Relaxed point defects in TiSiTe4 (Cmc21)

Each is one defect in a periodic cell, named by the atoms that it adds and removes. Nearby atoms may have rearranged, and its site needn't be the most stable one. Unless it was free, the lattice is the bulk crystal's, which may come from another functional.

One interstitial Ti atom (Si8Te32Ti9, charge +3, atomic moments summing to 0.8 μB), loosely relaxed in r2SCAN+rVV10:
49
Lattice="5.8156 7.9415 0 3.8771 0 10.746 9.6927 -7.9415 0" pbc="T T T"
Te 7.764 -5.989 0.304
Te 1.926 1.957 0.293
Te 5.814 2.08 0.303
Te 9.654 2.088 0.274
Si 7.738 4.068 0.551
Si 5.886 -4.252 0.709
Si 9.704 -4.271 0.709
Te 3.947 -1.695 0.682
Te 11.626 -1.671 0.688
Si 3.798 3.712 0.729
Te 5.78 6.273 0.688
Te 7.788 -1.717 0.76
Ti 7.755 2.211 2.292
Ti 5.833 -2.512 2.687
Ti 9.769 -2.519 2.713
Ti 13.524 -2.462 2.688
Ti 7.768 5.516 2.762
Te 3.895 -0.417 3.096
Te 11.647 -0.385 3.087
Te 15.531 -0.419 3.112
Te 7.794 -0.419 3.208
Te 7.799 -4.388 3.531
Te 11.674 -4.437 3.541
Te 9.744 3.549 3.583
Te 5.803 3.582 3.602
Te 5.812 -2.019 5.641
Te 9.713 -2.017 5.695
Te 13.571 -2.018 5.671
Te 7.755 5.96 5.731
Si 7.774 -3.721 6.058
Si 11.636 -3.735 6.076
Te 3.854 1.623 6.075
Te 7.732 1.624 6.11
Te 11.617 1.638 6.069
Te 15.491 1.639 6.074
Si 9.664 4.244 6.137
Si 5.818 4.255 6.173
Ti 13.554 2.474 8.034
Ti 11.628 -5.489 8.064
Ti 5.796 2.442 8.08
Ti 9.696 2.459 8.058
Te 3.876 0.355 8.462
Te 7.764 0.359 8.495
Te 11.625 0.378 8.454
Te 15.487 0.378 8.466
Te 11.625 4.448 8.799
Te 9.68 -3.578 8.934
Te 13.562 -3.579 8.923
Te 7.763 4.345 8.945

One interstitial Ti atom (Si8Te32Ti9, charge +1, atomic moments summing to 2.3 μB), loosely relaxed in r2SCAN+rVV10:
49
Lattice="5.8156 7.9415 0 3.8771 0 10.746 9.6927 -7.9415 0" pbc="T T T"
Te 7.756 -5.962 0.296
Te 1.927 1.963 0.306
Te 5.809 2.039 0.323
Te 9.666 2.04 0.284
Si 7.761 4.023 0.576
Si 9.697 -4.256 0.705
Si 5.87 -4.233 0.707
Te 7.791 -1.82 0.654
Te 3.953 -1.671 0.67
Te 11.629 -1.656 0.694
Si 3.817 3.7 0.743
Te 5.796 6.279 0.691
Ti 7.757 2.214 2.338
Ti 5.839 -2.498 2.683
Ti 9.723 -2.51 2.699
Ti 13.524 -2.467 2.695
Ti 7.796 5.503 2.76
Te 3.894 -0.373 3.057
Te 7.771 -0.386 3.11
Te 11.636 -0.385 3.096
Te 15.521 -0.403 3.092
Te 7.807 -4.411 3.527
Te 11.663 -4.417 3.54
Te 9.776 3.548 3.607
Te 5.789 3.6 3.621
Te 5.822 -2.011 5.657
Te 9.701 -2.004 5.698
Te 13.563 -2.012 5.682
Te 7.758 5.95 5.74
Si 7.767 -3.724 6.051
Si 11.626 -3.723 6.076
Te 3.856 1.628 6.069
Te 11.604 1.632 6.078
Te 15.49 1.64 6.067
Te 7.749 1.658 6.104
Si 9.67 4.238 6.141
Si 5.824 4.243 6.169
Ti 13.552 2.465 8.035
Ti 11.627 -5.488 8.059
Ti 5.81 2.433 8.084
Ti 9.689 2.463 8.077
Te 3.875 0.354 8.458
Te 7.768 0.382 8.516
Te 11.626 0.389 8.479
Te 15.488 0.372 8.461
Te 11.63 4.439 8.828
Te 9.672 -3.594 8.925
Te 13.57 -3.592 8.921
Te 7.75 4.35 8.965

One interstitial Ti atom (Si8Te32Ti9, charge -1, atomic moments summing to 0.8 μB), loosely relaxed in r2SCAN+rVV10:
49
Lattice="5.8156 7.9415 0 3.8771 0 10.746 9.6927 -7.9415 0" pbc="T T T"
Te 7.767 -5.985 0.32
Te 5.791 2.037 0.34
Te 9.708 2.009 0.3
Te 1.908 1.963 0.357
Si 7.556 4.041 0.537
Te 7.764 -1.993 0.566
Si 5.936 -4.193 0.702
Si 9.652 -4.226 0.697
Te 3.936 -1.689 0.696
Te 11.643 -1.642 0.69
Te 5.861 6.082 0.699
Si 3.803 3.719 0.77
Ti 7.826 2.195 2.28
Ti 5.911 -2.416 2.665
Ti 9.669 -2.445 2.679
Ti 13.588 -2.429 2.716
Ti 7.682 5.574 2.767
Te 3.862 -0.386 3.101
Te 11.637 -0.388 3.103
Te 7.782 -0.296 3.277
Te 7.799 -4.402 3.531
Te 11.642 -4.378 3.549
Te 15.454 -0.469 3.489
Te 5.81 3.531 3.648
Te 9.759 3.628 3.579
Te 5.832 -2.008 5.653
Te 9.696 -2.02 5.711
Te 13.58 -2.033 5.693
Te 7.75 5.967 5.759
Te 9.724 -6.159 6.081
Si 7.762 -3.749 6.076
Si 11.623 -3.733 6.095
Te 3.874 1.597 6.089
Te 11.6 1.601 6.074
Te 7.775 1.724 6.186
Si 5.84 4.218 6.201
Si 9.689 4.256 6.154
Ti 13.566 2.432 8.045
Ti 11.601 -5.498 8.081
Ti 5.825 2.423 8.127
Ti 9.71 2.472 8.093
Te 15.46 0.361 8.445
Te 3.868 0.347 8.495
Te 7.764 0.35 8.514
Te 11.62 0.384 8.506
Te 11.689 4.408 8.804
Te 9.656 -3.608 8.925
Te 13.599 -3.602 8.912
Te 7.763 4.336 8.991

One interstitial Ti atom (Si8Te32Ti9, charge -3, atomic moments summing to 0.9 μB), loosely relaxed in r2SCAN+rVV10:
49
Lattice="5.8156 7.9415 0 3.8771 0 10.746 9.6927 -7.9415 0" pbc="T T T"
Te 7.763 -5.981 0.311
Te 1.897 1.985 0.349
Te 5.772 1.984 0.339
Te 9.714 1.975 0.315
Te 7.736 -1.973 0.537
Si 7.523 4.038 0.561
Te 5.866 6.049 0.643
Si 5.92 -4.199 0.71
Si 9.633 -4.206 0.691
Te 3.92 -1.756 0.74
Te 11.648 -1.632 0.694
Si 3.824 3.712 0.764
Ti 7.811 2.205 2.297
Ti 5.898 -2.424 2.667
Ti 9.619 -2.429 2.664
Ti 13.603 -2.42 2.701
Ti 7.715 5.591 2.747
Te 11.637 -0.409 3.128
Te 3.882 -0.341 3.089
Te 7.775 -0.3 3.304
Te 15.462 -0.428 3.429
Te 7.811 -4.406 3.553
Te 11.633 -4.337 3.55
Te 5.81 3.555 3.633
Te 9.769 3.639 3.579
Te 5.832 -2.021 5.666
Te 9.682 -2.016 5.718
Te 13.577 -2.038 5.677
Te 7.765 5.943 5.725
Te 9.724 -6.16 6.085
Si 7.751 -3.744 6.091
Si 11.622 -3.712 6.103
Te 3.865 1.606 6.083
Te 11.613 1.592 6.09
Te 7.779 1.854 6.1
Si 9.661 4.213 6.145
Si 5.881 4.186 6.172
Ti 11.601 -5.493 8.083
Ti 5.885 2.397 8.112
Ti 9.67 2.434 8.093
Ti 13.572 2.423 8.054
Te 15.474 0.351 8.441
Te 3.889 0.342 8.481
Te 11.62 0.352 8.519
Te 7.794 0.411 8.697
Te 11.697 4.374 8.822
Te 9.655 -3.614 8.925
Te 13.608 -3.622 8.899
Te 7.754 4.36 8.988

One interstitial Ti atom (Si8Te32Ti9, charge -5, atomic moments summing to 0.8 μB), loosely relaxed in r2SCAN+rVV10:
49
Lattice="5.8156 7.9415 0 3.8771 0 10.746 9.6927 -7.9415 0" pbc="T T T"
Te 7.76 -5.99 0.312
Te 1.893 2.009 0.33
Te 5.769 1.96 0.326
Te 9.708 1.968 0.323
Te 7.754 -1.998 0.568
Si 7.528 4.025 0.56
Te 5.868 6.043 0.645
Si 5.901 -4.225 0.716
Si 9.622 -4.191 0.688
Te 3.912 -1.794 0.74
Te 11.67 -1.638 0.724
Si 3.828 3.731 0.748
Ti 7.792 2.22 2.302
Ti 5.926 -2.425 2.644
Ti 9.634 -2.411 2.658
Ti 13.581 -2.4 2.693
Ti 7.71 5.573 2.745
Te 3.875 -0.343 3.065
Te 11.605 -0.421 3.252
Te 7.763 -0.301 3.308
Te 15.45 -0.426 3.425
Te 7.808 -4.38 3.518
Te 11.637 -4.343 3.558
Te 5.779 3.562 3.626
Te 9.774 3.661 3.563
Te 5.819 -2.033 5.652
Te 9.676 -2.011 5.716
Te 13.577 -2.032 5.684
Te 7.777 5.94 5.73
Te 11.65 1.87 5.968
Si 7.673 -3.806 6.068
Si 11.611 -3.694 6.105
Te 3.872 1.591 6.076
Te 15.532 1.775 6.092
Te 7.811 1.899 6.061
Si 9.68 4.163 6.125
Si 5.906 4.187 6.165
Ti 11.601 -5.49 8.083
Ti 5.914 2.388 8.097
Ti 9.76 2.364 8.069
Ti 13.493 2.366 8.055
Te 15.469 0.318 8.415
Te 3.892 0.345 8.485
Te 11.609 0.362 8.706
Te 7.815 0.435 8.774
Te 11.707 4.386 8.831
Te 9.646 -3.653 8.916
Te 13.618 -3.63 8.884
Te 7.775 4.345 8.97

One interstitial Si atom (Si9Te32Ti8, charge +2), loosely relaxed in r2SCAN+rVV10:
49
Lattice="5.8156 7.9415 0 3.8771 0 10.746 9.6927 -7.9415 0" pbc="T T T"
Te 7.724 -5.998 0.247
Te 9.684 1.93 0.175
Te 5.798 1.91 0.295
Te 1.932 1.955 0.26
Si 5.806 -4.289 0.61
Te 3.891 -1.701 0.602
Te 7.806 -1.722 0.613
Si 9.679 -4.294 0.667
Te 11.66 -1.731 0.656
Si 7.737 3.596 0.74
Te 5.826 6.201 0.696
Si 3.888 3.624 0.785
Ti 5.842 -2.542 2.573
Ti 9.718 -2.544 2.638
Ti 7.769 5.402 2.616
Ti 13.58 -2.516 2.681
Te 3.899 -0.48 3.018
Te 7.775 -0.48 3.027
Te 11.65 -0.459 3.047
Te 15.543 -0.453 3.08
Te 9.759 3.423 3.327
Te 7.799 -4.475 3.469
Te 11.682 -4.466 3.51
Te 5.85 3.48 3.522
Te 5.847 -2.085 5.557
Te 9.691 -2.035 5.615
Te 7.733 5.849 5.583
Te 13.549 -2.032 5.654
Si 9.673 4.02 5.842
Si 7.801 -3.782 5.988
Si 11.618 -3.741 6.026
Te 11.609 1.638 6.011
Te 15.501 1.59 6.001
Te 7.719 1.66 6.006
Si 5.743 4.178 6.037
Te 3.829 1.57 6.065
Si 9.705 5.572 7.686
Ti 11.574 -5.495 8.014
Ti 5.78 2.419 8.006
Ti 13.599 2.387 7.96
Ti 9.683 2.389 8.063
Te 7.752 0.328 8.378
Te 11.596 0.318 8.388
Te 15.501 0.31 8.402
Te 3.853 0.418 8.557
Te 9.662 -3.605 8.839
Te 13.553 -3.623 8.882
Te 7.693 4.287 8.985
Te 11.689 4.263 8.958

One interstitial Si atom (Si9Te32Ti8, charge +4), loosely relaxed in r2SCAN+rVV10:
49
Lattice="5.8156 7.9415 0 3.8771 0 10.746 9.6927 -7.9415 0" pbc="T T T"
Te 7.752 -5.961 0.225
Te 1.911 2.003 0.233
Te 5.729 1.968 0.276
Te 9.693 2.001 0.319
Si 5.862 -4.25 0.58
Si 9.681 -4.242 0.634
Te 11.641 -1.686 0.646
Te 7.847 -1.6 0.59
Te 3.766 -1.812 0.706
Si 3.826 3.719 0.711
Te 5.776 6.28 0.674
Si 7.699 3.598 0.771
Ti 6.034 -2.453 2.476
Ti 9.742 -2.494 2.638
Ti 13.564 -2.473 2.669
Te 4.311 0.038 2.652
Ti 7.582 5.41 2.662
Te 11.697 -0.403 3.036
Te 7.924 -0.404 3.054
Te 15.578 -0.382 3.082
Te 7.729 -4.422 3.471
Te 11.669 -4.435 3.486
Te 5.869 3.462 3.513
Te 9.773 3.729 3.564
Si 3.96 -1.777 4.385
Te 9.684 -2.021 5.608
Te 13.543 -2.028 5.626
Te 7.677 6.019 5.94
Si 7.815 -3.779 5.999
Si 11.604 -3.745 6.018
Te 3.811 1.633 5.998
Te 15.462 1.659 6.005
Si 5.652 4.114 6.028
Te 7.705 1.604 6.065
Te 11.596 1.647 6.067
Te 5.765 -1.883 6.189
Si 9.637 4.194 6.302
Ti 11.595 -5.466 8.012
Ti 5.798 2.448 8.042
Ti 9.645 2.367 8.085
Ti 13.538 2.459 8.05
Te 7.723 0.311 8.439
Te 11.617 0.321 8.413
Te 3.849 0.42 8.432
Te 15.465 0.403 8.409
Te 13.559 -3.569 8.847
Te 9.661 -3.549 8.835
Te 7.749 4.32 8.887
Te 11.564 4.263 8.983

One interstitial Si atom (Si9Te32Ti8, charge -2), loosely relaxed in r2SCAN+rVV10:
49
Lattice="5.8156 7.9415 0 3.8771 0 10.746 9.6927 -7.9415 0" pbc="T T T"
Te 9.694 2.027 0.229
Te 7.714 -5.952 0.334
Te 1.93 1.983 0.293
Te 5.823 1.962 0.263
Te 3.895 -1.892 0.463
Te 5.754 6 0.487
Si 7.753 3.759 0.598
Si 5.756 -4.176 0.668
Te 7.78 -1.665 0.672
Te 11.669 -1.648 0.698
Si 4.07 3.809 0.68
Si 9.607 -4.252 0.79
Si 1.947 -0.177 1.755
Ti 5.666 -2.378 2.628
Ti 7.754 5.468 2.636
Ti 9.727 -2.476 2.717
Ti 13.726 -2.361 2.673
Te 7.753 -0.403 3.074
Te 11.659 -0.374 3.094
Te 3.912 -0.27 3.402
Te 15.484 -0.253 3.412
Te 7.753 -4.335 3.53
Te 5.829 3.54 3.52
Te 9.749 3.515 3.489
Te 11.73 -4.297 3.554
Te 5.766 -2.003 5.678
Te 9.692 -1.982 5.674
Te 7.762 5.874 5.669
Te 13.621 -1.969 5.773
Te 7.7 1.599 6.023
Te 11.642 1.594 6.019
Si 9.672 4.152 6.038
Te 9.725 -6.083 6.111
Si 7.734 -3.681 6.066
Si 11.652 -3.665 6.124
Te 3.833 1.823 6.115
Si 5.818 4.184 6.08
Ti 5.765 2.371 8.047
Ti 9.663 2.382 8.012
Ti 13.583 2.477 8.024
Ti 11.629 -5.451 8.109
Te 3.804 0.346 8.422
Te 7.712 0.279 8.438
Te 11.632 0.346 8.433
Te 15.489 0.391 8.411
Te 11.591 4.3 8.807
Te 9.715 -3.542 8.891
Te 7.688 4.256 8.865
Te 13.629 -3.61 9.006

One interstitial Si atom (Si9Te32Ti8, charge -4), loosely relaxed in r2SCAN+rVV10:
49
Lattice="5.8156 7.9415 0 3.8771 0 10.746 9.6927 -7.9415 0" pbc="T T T"
Te 1.988 1.946 0.296
Te 5.827 2.118 0.294
Te 7.76 -6.022 0.359
Te 9.65 2.054 0.365
Te 11.655 -1.779 0.737
Si 3.89 3.751 0.737
Si 9.725 -4.341 0.754
Si 5.824 -4.239 0.813
Te 7.903 -1.732 0.754
Si 7.718 3.876 0.761
Te 5.877 6.252 0.761
Si 3.831 -2.447 1.416
Ti 9.758 -2.561 2.734
Ti 13.537 -2.444 2.729
Ti 5.979 -2.566 2.775
Ti 7.54 5.433 2.838
Te 7.756 -0.418 3.141
Te 11.582 -0.394 3.09
Te 3.855 -0.623 3.197
Te 15.402 -0.43 3.388
Te 7.825 -4.488 3.603
Te 11.659 -4.449 3.556
Te 5.686 3.493 3.598
Te 9.676 3.534 3.619
Te 5.879 -2.058 5.681
Te 9.726 -2.055 5.722
Te 13.478 -2.008 5.732
Te 7.761 2.061 5.832
Te 7.668 5.958 5.759
Te 9.731 -6.104 6.064
Si 7.83 -3.787 6.134
Si 11.568 -3.85 6.107
Te 3.891 1.599 6.121
Te 11.611 1.646 6.108
Si 5.748 4.238 6.109
Si 9.65 4.278 6.126
Ti 11.554 -5.637 8.122
Te 7.674 0.37 8.056
Ti 13.647 2.412 8.121
Ti 5.799 2.472 8.056
Ti 9.64 2.497 8.055
Te 3.86 0.312 8.506
Te 11.561 0.4 8.508
Te 15.411 0.353 8.759
Te 7.711 4.399 8.938
Te 11.655 4.38 8.932
Te 9.746 -3.658 8.998
Te 13.511 -3.653 8.97
Te 8.373 -0.835 10.443

One interstitial Si atom (Si9Te32Ti8, charge +1, atomic moments summing to 0.7 μB), loosely relaxed in r2SCAN+rVV10:
49
Lattice="5.8156 7.9415 0 3.8771 0 10.746 9.6927 -7.9415 0" pbc="T T T"
Te 7.718 -5.978 0.242
Te 9.682 1.935 0.174
Te 5.804 1.919 0.274
Te 1.933 1.963 0.268
Si 5.791 -4.274 0.605
Te 3.886 -1.687 0.595
Te 7.811 -1.702 0.616
Si 9.682 -4.28 0.657
Te 11.678 -1.726 0.657
Si 7.739 3.608 0.724
Te 5.821 6.181 0.66
Si 3.897 3.629 0.786
Ti 5.835 -2.533 2.57
Ti 9.721 -2.539 2.634
Ti 7.769 5.406 2.602
Ti 13.593 -2.513 2.673
Te 3.9 -0.471 3.023
Te 7.775 -0.476 3.039
Te 15.548 -0.472 3.072
Te 11.643 -0.45 3.056
Te 9.754 3.461 3.331
Te 7.796 -4.47 3.46
Te 11.677 -4.464 3.497
Te 5.853 3.469 3.512
Te 5.847 -2.089 5.564
Te 9.694 -2.054 5.614
Te 13.558 -2.04 5.645
Te 7.72 5.858 5.585
Si 9.674 4.062 5.884
Si 7.793 -3.792 5.984
Si 11.632 -3.76 6.012
Te 11.598 1.616 5.998
Te 15.511 1.591 5.996
Te 7.752 1.661 6.037
Si 5.747 4.158 6.026
Te 3.859 1.536 6.068
Si 9.669 5.581 7.753
Ti 13.598 2.375 7.949
Ti 11.597 -5.511 8
Ti 5.773 2.4 8.006
Ti 9.667 2.374 8.036
Te 7.721 0.292 8.407
Te 11.605 0.304 8.377
Te 15.501 0.303 8.391
Te 3.844 0.444 8.66
Te 9.668 -3.616 8.825
Te 13.547 -3.615 8.875
Te 11.689 4.272 8.947
Te 7.676 4.282 8.992

One interstitial Si atom (Si9Te32Ti8, charge +3, atomic moments summing to 0.7 μB), loosely relaxed in r2SCAN+rVV10:
49
Lattice="5.8156 7.9415 0 3.8771 0 10.746 9.6927 -7.9415 0" pbc="T T T"
Te 7.75 -5.958 0.229
Te 1.924 2.007 0.247
Te 5.765 2.007 0.257
Te 9.683 1.989 0.285
Si 5.841 -4.268 0.602
Te 7.835 -1.622 0.621
Si 9.686 -4.241 0.653
Te 11.651 -1.684 0.653
Si 7.734 3.644 0.728
Si 3.843 3.734 0.709
Te 5.811 6.293 0.679
Te 3.849 -1.703 0.774
Ti 5.966 -2.502 2.534
Ti 9.73 -2.506 2.651
Ti 13.571 -2.471 2.676
Te 4.318 0.211 2.729
Ti 7.657 5.393 2.683
Te 11.664 -0.402 3.044
Te 7.871 -0.433 3.075
Te 15.581 -0.4 3.094
Te 7.753 -4.446 3.465
Te 11.668 -4.428 3.499
Te 5.849 3.493 3.525
Te 9.768 3.541 3.589
Si 3.912 -1.797 4.179
Te 9.661 -2.029 5.621
Te 13.54 -2.021 5.642
Te 7.713 5.989 5.922
Si 7.785 -3.79 5.984
Si 11.6 -3.738 6.031
Te 5.718 -1.906 6.044
Te 3.815 1.662 6.029
Te 15.463 1.656 6.006
Si 5.674 4.134 6.043
Te 7.689 1.606 6.068
Te 11.585 1.612 6.061
Si 9.625 4.152 6.226
Ti 11.596 -5.463 8.022
Ti 13.531 2.451 8.033
Ti 9.657 2.379 8.075
Ti 5.794 2.457 8.057
Te 7.723 0.319 8.447
Te 11.618 0.323 8.438
Te 3.851 0.407 8.439
Te 15.473 0.394 8.404
Te 9.652 -3.557 8.854
Te 13.551 -3.561 8.87
Te 7.753 4.333 8.892
Te 11.583 4.296 8.938

One interstitial Si atom (Si9Te32Ti8, charge -1, atomic moments summing to 0.7 μB), relaxed in r2SCAN+rVV10:
49
Lattice="5.8156 7.9415 0 3.8771 0 10.746 9.6927 -7.9415 0" pbc="T T T"
Te 9.687 2.025 0.239
Te 7.708 -5.929 0.339
Te 1.929 2.02 0.259
Te 5.812 1.952 0.264
Te 3.837 -1.858 0.478
Te 5.778 5.999 0.485
Si 7.738 3.743 0.618
Si 5.759 -4.187 0.664
Te 7.779 -1.654 0.671
Te 11.667 -1.638 0.697
Si 4.062 3.796 0.669
Si 9.602 -4.219 0.783
Si 2.017 -0.192 1.675
Ti 5.688 -2.376 2.627
Ti 9.725 -2.463 2.718
Ti 13.711 -2.36 2.663
Ti 7.748 5.416 2.705
Te 7.755 -0.398 3.079
Te 11.674 -0.369 3.099
Te 3.894 -0.322 3.43
Te 15.563 -0.319 3.392
Te 7.753 -4.329 3.532
Te 11.723 -4.303 3.548
Te 5.812 3.517 3.533
Te 9.758 3.508 3.498
Te 5.768 -2.003 5.673
Te 9.689 -1.976 5.674
Te 13.625 -1.963 5.748
Te 7.765 5.865 5.706
Te 7.693 1.597 6.016
Te 11.637 1.601 6.027
Si 9.684 4.151 6.049
Te 9.705 -6.112 6.102
Si 7.736 -3.684 6.069
Si 11.641 -3.661 6.111
Te 3.818 1.814 6.131
Si 5.815 4.191 6.089
Ti 5.763 2.383 8.042
Ti 9.673 2.385 8.012
Ti 13.565 2.484 8.033
Ti 11.624 -5.43 8.111
Te 3.804 0.342 8.417
Te 7.73 0.29 8.402
Te 11.64 0.345 8.434
Te 15.496 0.407 8.415
Te 11.581 4.3 8.821
Te 9.704 -3.519 8.891
Te 7.692 4.265 8.86
Te 13.626 -3.592 8.992

One interstitial Si atom (Si9Te32Ti8, charge -3, atomic moments summing to 0.7 μB), loosely relaxed in r2SCAN+rVV10:
49
Lattice="5.8156 7.9415 0 3.8771 0 10.746 9.6927 -7.9415 0" pbc="T T T"
Te 1.981 1.956 0.287
Te 5.799 2.107 0.264
Te 7.776 -6.039 0.355
Te 9.661 2.03 0.366
Si 9.723 -4.329 0.748
Te 11.649 -1.774 0.727
Si 3.858 3.757 0.732
Si 5.853 -4.269 0.811
Te 7.912 -1.749 0.753
Si 7.749 3.853 0.752
Te 5.883 6.268 0.785
Si 3.85 -2.527 1.406
Ti 9.759 -2.557 2.737
Ti 13.526 -2.443 2.728
Ti 5.995 -2.587 2.778
Ti 7.517 5.426 2.85
Te 3.834 -0.629 3.124
Te 7.744 -0.423 3.125
Te 11.577 -0.398 3.083
Te 15.39 -0.428 3.375
Te 7.819 -4.502 3.607
Te 11.65 -4.45 3.556
Te 5.69 3.494 3.595
Te 9.635 3.529 3.617
Te 9.721 -2.054 5.729
Te 5.876 -2.029 5.695
Te 13.501 -1.991 5.736
Te 7.783 2.016 5.844
Te 7.664 5.964 5.775
Te 9.738 -6.09 6.079
Si 7.819 -3.78 6.131
Si 11.576 -3.83 6.102
Te 3.882 1.583 6.106
Te 11.626 1.653 6.092
Si 5.75 4.233 6.109
Si 9.662 4.306 6.129
Ti 9.654 2.504 8.043
Ti 11.564 -5.608 8.123
Te 7.687 0.382 8.12
Ti 13.628 2.418 8.121
Ti 5.794 2.466 8.051
Te 3.842 0.308 8.494
Te 11.554 0.39 8.485
Te 15.402 0.379 8.769
Te 7.706 4.393 8.927
Te 11.645 4.394 8.936
Te 9.721 -3.639 9.014
Te 13.521 -3.643 8.958
Te 8.434 -0.785 10.54

One interstitial Te atom (Si8Te33Ti8, charge +2), relaxed in r2SCAN+rVV10:
49
Lattice="5.8156 7.9415 0 3.8771 0 10.746 9.6927 -7.9415 0" pbc="T T T"
Te 7.733 -5.976 0.223
Te 9.68 1.971 0.236
Te 1.974 1.949 0.298
Te 5.824 1.99 0.286
Te 4.096 -1.687 0.488
Te 7.858 -1.745 0.644
Si 7.768 3.654 0.572
Si 5.826 -4.28 0.659
Si 9.717 -4.303 0.696
Te 11.668 -1.731 0.672
Si 3.885 3.668 0.854
Te 5.957 6.367 0.864
Ti 8.164 5.409 2.453
Ti 5.943 -2.534 2.631
Ti 9.683 -2.573 2.689
Ti 13.461 -2.469 2.745
Te 4.341 -0.303 2.819
Te 14.695 0.073 2.864
Te 7.832 -0.429 3.018
Te 11.419 -0.418 3.05
Te 7.763 -4.451 3.533
Te 11.674 -4.481 3.563
Te 9.758 3.524 3.55
Te 6.002 3.837 3.568
Te 7.452 7.424 4.13
Te 5.805 -1.962 5.61
Te 9.661 -2.021 5.665
Te 13.515 -1.976 5.689
Te 11.594 1.606 6.044
Te 7.7 1.679 6.032
Si 7.706 -3.707 6.055
Si 11.606 -3.707 6.077
Te 3.862 1.659 6.09
Te 15.402 1.744 6.099
Si 9.726 4.244 6.079
Si 5.754 4.261 6.128
Te 7.735 5.973 6.581
Ti 11.632 -5.492 8.029
Ti 9.697 2.426 8.031
Ti 13.519 2.485 8.043
Ti 5.802 2.427 8.069
Te 7.772 0.326 8.366
Te 11.626 0.368 8.448
Te 15.477 0.381 8.448
Te 3.915 0.372 8.493
Te 11.585 4.413 8.846
Te 9.695 -3.583 8.892
Te 13.57 -3.603 8.923
Te 7.758 4.201 9.011

One interstitial Te atom (Si8Te33Ti8, charge +4), loosely relaxed in r2SCAN+rVV10:
49
Lattice="5.8156 7.9415 0 3.8771 0 10.746 9.6927 -7.9415 0" pbc="T T T"
Te 9.84 2.225 0.066
Te 1.957 2.027 0.248
Te 5.771 2.126 0.182
Te 7.802 -5.957 0.285
Si 9.732 -4.242 0.58
Te 11.717 -1.628 0.594
Si 7.759 3.943 0.607
Te 4.035 -1.623 0.715
Si 3.811 3.809 0.729
Te 5.872 6.331 0.665
Te 7.837 -1.576 0.803
Si 6.041 -4.194 0.922
Te 8.031 1.066 2.052
Ti 9.911 -2.555 2.554
Ti 13.653 -2.406 2.685
Ti 7.831 5.555 2.69
Ti 5.926 -2.429 2.806
Te 11.714 -0.369 3.014
Te 4.094 -0.297 3.095
Te 15.626 -0.324 3.069
Te 11.721 -4.381 3.522
Te 5.896 3.633 3.507
Te 9.803 3.606 3.513
Te 7.951 -4.369 3.592
Te 8.262 -0.979 4.067
Te 13.539 -1.956 5.619
Te 7.749 5.967 5.66
Te 5.721 -2.037 5.755
Te 11.528 1.546 6.024
Te 15.481 1.617 6.007
Te 3.883 1.651 6.035
Si 7.645 -3.765 6.123
Si 11.683 -3.74 6.056
Te 7.66 1.767 6.088
Si 9.604 4.204 6.082
Si 5.784 4.287 6.05
Te 9.585 -2.018 6.506
Ti 13.496 2.342 7.949
Ti 11.668 -5.543 8.019
Ti 5.783 2.516 8.047
Ti 9.692 2.462 8.007
Te 15.525 0.292 8.364
Te 3.896 0.366 8.427
Te 7.718 0.399 8.438
Te 11.611 0.321 8.464
Te 11.671 4.388 8.773
Te 13.513 -3.521 8.852
Te 7.798 4.358 8.9
Te 9.655 -3.79 8.951

One interstitial Te atom (Si8Te33Ti8, charge -2), loosely relaxed in r2SCAN+rVV10:
49
Lattice="5.8156 7.9415 0 3.8771 0 10.746 9.6927 -7.9415 0" pbc="T T T"
Te 7.669 -5.79 0.273
Te 9.63 2.13 0.252
Te 1.84 2.048 0.359
Te 5.755 2.016 0.355
Si 5.691 -4.035 0.596
Te 3.742 -1.88 0.616
Si 9.639 -4.144 0.73
Te 7.746 -1.6 0.666
Te 11.636 -1.612 0.718
Si 3.83 3.722 0.741
Si 7.701 3.833 0.665
Te 5.745 6.362 0.68
Ti 5.703 -2.274 2.587
Ti 9.732 -2.41 2.712
Ti 13.539 -2.433 2.711
Ti 7.649 5.599 2.678
Te 15.436 -0.347 3.108
Te 7.72 -0.453 3.16
Te 11.601 -0.455 3.183
Te 11.467 2.981 3.232
Te 3.771 -0.486 3.399
Te 11.707 -4.352 3.569
Te 5.625 3.602 3.59
Te 8.434 -4.627 3.693
Te 8.741 3.285 3.752
Te 5.721 -2.174 5.503
Te 9.65 -1.945 5.723
Te 13.496 -1.937 5.764
Te 7.635 6.024 5.772
Si 7.746 -3.755 6.072
Si 11.573 -3.68 6.112
Te 11.535 1.645 6.066
Te 15.454 1.613 6.13
Te 3.828 1.795 6.096
Si 9.49 4.192 6.097
Si 5.716 4.266 6.136
Te 7.613 1.505 6.196
Ti 13.507 2.462 8.038
Ti 11.57 -5.429 8.071
Ti 9.587 2.427 8.082
Ti 5.708 2.494 8.122
Te 3.773 0.424 8.47
Te 11.575 0.418 8.591
Te 15.455 0.43 8.605
Te 7.643 0.404 8.684
Te 9.613 -3.493 8.807
Te 11.506 4.384 8.857
Te 13.506 -3.499 8.955
Te 7.677 4.386 8.971
